Relaxed surfaces of AsIBeZn (Cc)

Miller indices refer to the conventional cell with roughly a = 8.1 Å, b = 8.1 Å, c = 7.0 Å, beta = 125.2°. A slab's termination, or an adsorbate's site, needn't be the most stable one. Unless it was free, the lattice is the bulk crystal's, which may come from another functional.

A (010) slab (6 As, 6 Be, 6 I and 6 Zn atoms), relaxed in r2SCAN+rVV10:
24
Lattice="6.8861 0 0 -2.1783 6.6969 0 0 0 24.9228" pbc="T T F"
As 3.454 0.013 6.757
I 5.68 3.181 7.358
Be 5.179 0.854 7.693
Zn 1.576 4.801 8.027
Zn 2.476 1.208 8.539
I 4.661 6.581 9.215
As 2.473 3.322 9.593
Be 4.61 3.809 9.554
As -0.977 3.371 11.253
Be 1.165 3.842 11.284
I 1.22 6.49 11.481
Zn 5.901 1.097 11.879
Zn 4.812 4.446 13.044
I 2.309 3.142 13.441
Be 2.254 0.493 13.639
As 0.112 0.022 13.67
As 1.384 6.671 15.329
Be 5.7 0.461 15.369
I 5.75 3.232 15.707
Zn 1.387 4.557 16.384
Zn 2.665 1.453 16.896
Be 4.09 4.202 17.23
I 4.591 6.529 17.565
As 2.364 3.362 18.165

A (001) slab (6 As, 6 Be, 6 I and 6 Zn atoms), relaxed in r2SCAN+rVV10 with the first 10 atoms held:
24
Lattice="5.7912 0 0 0.0056 5.7912 0 0 0 31.1214" pbc="T T F"
Zn 3.985 3.826 12.715
Be 0.233 0.933 12.773
I 1.828 2.417 14.152
As 5.082 5.328 14.165
Zn 3.367 0.409 15.531
Be 0.472 4.158 15.59
I 4.777 2.565 16.969
As 1.869 5.104 16.981
Zn 0.993 1.024 18.348
Be 3.038 3.922 18.407
As 2.146 1.952 8.317
I 5.045 5.084 8.273
Be 3.453 3.516 8.428
Zn 0.671 3.059 9.8
Be 3.267 1.361 10.077
As 4.879 2.132 11.323
I 1.988 5.342 11.364
As 2.089 2.532 19.813
I 4.639 5.389 19.755
Zn 0.251 3.236 21.141
Be 3.338 1.432 21.261
Zn 3.351 3.876 22.687
I 1.677 5.705 22.687
As 4.772 2.125 22.799

A (010) slab (10 As, 10 Be, 10 I and 10 Zn atoms), relaxed in r2SCAN+rVV10 with the first 16 atoms held:
40
Lattice="6.8861 0 0 -2.1783 6.6969 0 0 0 33.1168" pbc="T T F"
Zn 4.835 4.485 13.084
I 2.263 3.226 13.414
As 0.058 0.067 13.677
Be 2.181 0.607 13.686
As 3.502 0.067 15.343
Be 5.624 0.607 15.334
I 5.707 3.226 15.605
Zn 1.391 4.485 15.936
Zn 2.481 1.136 17.181
I 4.617 6.574 17.511
As 2.412 3.415 17.774
Be 4.535 3.956 17.783
As -1.031 3.415 19.44
Be 1.092 3.956 19.431
I 1.174 6.574 19.702
Zn 5.924 1.136 20.033
As 3.403 0.086 6.751
I 5.635 3.243 7.359
Be 5.129 0.915 7.692
Zn 1.528 4.878 8.021
Zn 2.428 1.284 8.531
I 4.614 6.64 9.215
As 2.42 3.397 9.588
Be 4.557 3.885 9.554
As -1.028 3.425 11.245
Be 1.099 3.943 11.257
I 1.16 6.573 11.493
Zn 5.872 1.148 11.871
Zn 4.783 4.497 21.245
I 2.249 3.225 21.623
As 0.062 0.077 21.872
Be 2.188 0.595 21.86
As 3.51 0.049 23.528
Be 5.646 0.536 23.563
I 5.704 3.291 23.902
Zn 1.339 4.632 24.586
Zn 2.617 1.529 25.095
Be 4.04 4.263 25.425
I 4.546 6.591 25.758
As 2.314 3.435 26.365
